Relaxed point defects in Nb3Ge2 (P4/mbm)

Each is one defect in a periodic cell, named by the atoms that it adds and removes. Nearby atoms may have rearranged, and its site needn't be the most stable one. Unless it was free, the lattice is the bulk crystal's, which may come from another functional.

One Nb vacancy (Ge24Nb35), relaxed in PBEsol:
59
Lattice="6.8159 6.8159 0 -6.8159 6.8159 0 0 0 10.5883" pbc="T T T"
Ge 0.924 2.571 0.092
Ge -0.837 4.332 0.092
Ge 2.385 5.793 0.217
Nb -1.217 2.191 1.765
Nb -2.274 5.695 1.765
Nb 4.586 5.679 1.765
Nb -4.529 7.95 1.765
Nb 2.271 7.994 1.765
Nb -1.139 9.085 1.765
Nb 1.154 11.378 1.765
Ge 2.385 5.793 3.312
Ge 0.924 2.571 3.438
Ge -0.837 4.332 3.438
Nb 0.001 0.028 3.547
Nb -3.38 3.409 3.547
Ge -4.316 5.908 3.54
Ge -2.501 7.722 3.541
Ge 0.916 9.334 3.535
Ge -0.89 11.14 3.535
Nb -0.007 6.84 3.556
Ge 4.265 7.673 3.561
Nb -3.384 10.217 3.556
Nb -1.14 2.268 5.267
Nb 1.161 4.569 5.271
Nb -2.254 5.645 5.285
Nb 4.533 5.654 5.29
Nb 2.246 7.941 5.29
Nb -4.579 7.97 5.285
Nb -1.144 9.08 5.294
Nb 1.149 11.373 5.303
Nb -0.003 0.005 7.059
Ge 0.898 2.51 7.059
Nb -3.403 3.405 7.059
Nb 3.403 3.407 7.059
Ge -0.898 4.306 7.059
Ge -4.306 5.918 7.059
Ge 2.503 5.911 7.059
Nb -0.001 6.811 7.059
Ge -2.508 7.716 7.059
Ge 4.321 7.729 7.059
Ge 0.913 9.318 7.059
Ge -0.906 11.137 7.059
Nb 1.161 4.569 8.846
Nb -2.254 5.645 8.833
Nb 4.533 5.654 8.828
Nb 2.246 7.941 8.828
Nb -4.579 7.97 8.833
Nb -1.144 9.08 8.824
Nb 1.149 11.373 8.815
Nb -1.14 2.268 8.85
Nb 0.001 0.028 10.571
Nb -3.38 3.409 10.571
Ge -4.316 5.908 10.577
Nb -0.007 6.84 10.562
Ge -2.501 7.722 10.577
Ge 4.265 7.673 10.556
Ge 0.916 9.334 10.583
Nb -3.384 10.217 10.562
Ge -0.89 11.14 10.583

One Ge vacancy (Ge23Nb36), relaxed in PBEsol:
59
Lattice="6.8159 6.8159 0 -6.8159 6.8159 0 0 0 10.5883" pbc="T T T"
Ge 0.908 2.51 0
Nb 3.382 3.475 0
Ge -0.898 4.315 0
Ge -4.311 5.913 0
Nb 0.067 6.789 0
Nb 6.795 6.828 0
Ge 4.162 7.569 0
Ge -2.485 7.739 0
Ge 0.909 9.315 0
Nb 3.42 10.203 0
Ge -0.909 11.133 0
Nb -1.183 2.225 1.728
Nb 1.173 4.581 1.709
Nb 4.561 5.642 1.762
Nb -2.263 5.684 1.755
Nb -4.54 7.961 1.755
Nb 2.234 7.969 1.762
Nb -1.144 9.08 1.764
Nb 1.153 11.377 1.757
Nb -0.006 0.012 3.514
Ge 0.905 2.523 3.501
Nb -3.396 3.401 3.514
Nb 3.414 3.416 3.518
Ge -0.885 4.313 3.501
Ge -4.311 5.913 3.527
Ge 2.504 5.912 3.477
Nb 0.008 6.822 3.518
Ge -2.5 7.724 3.532
Ge 4.308 7.716 3.533
Ge 0.914 9.328 3.531
Ge -0.896 11.138 3.531
Nb -1.14 2.268 5.294
Nb 1.163 4.571 5.294
Nb -2.247 5.663 5.294
Nb 4.536 5.659 5.294
Nb 2.251 7.944 5.294
Nb -4.561 7.977 5.294
Nb -1.144 9.079 5.294
Nb 1.153 11.377 5.294
Nb -0.006 0.012 7.074
Ge 0.905 2.523 7.087
Nb -3.396 3.401 7.074
Nb 3.414 3.416 7.07
Ge -0.885 4.313 7.087
Ge -4.311 5.913 7.061
Ge 2.504 5.912 7.112
Nb 0.008 6.822 7.07
Ge -2.5 7.724 7.056
Ge 4.308 7.716 7.055
Ge 0.914 9.328 7.057
Ge -0.896 11.138 7.057
Nb 4.561 5.642 8.826
Nb -2.263 5.684 8.834
Nb -4.54 7.961 8.834
Nb 2.234 7.969 8.826
Nb -1.144 9.08 8.825
Nb 1.153 11.377 8.831
Nb -1.183 2.225 8.861
Nb 1.173 4.581 8.879
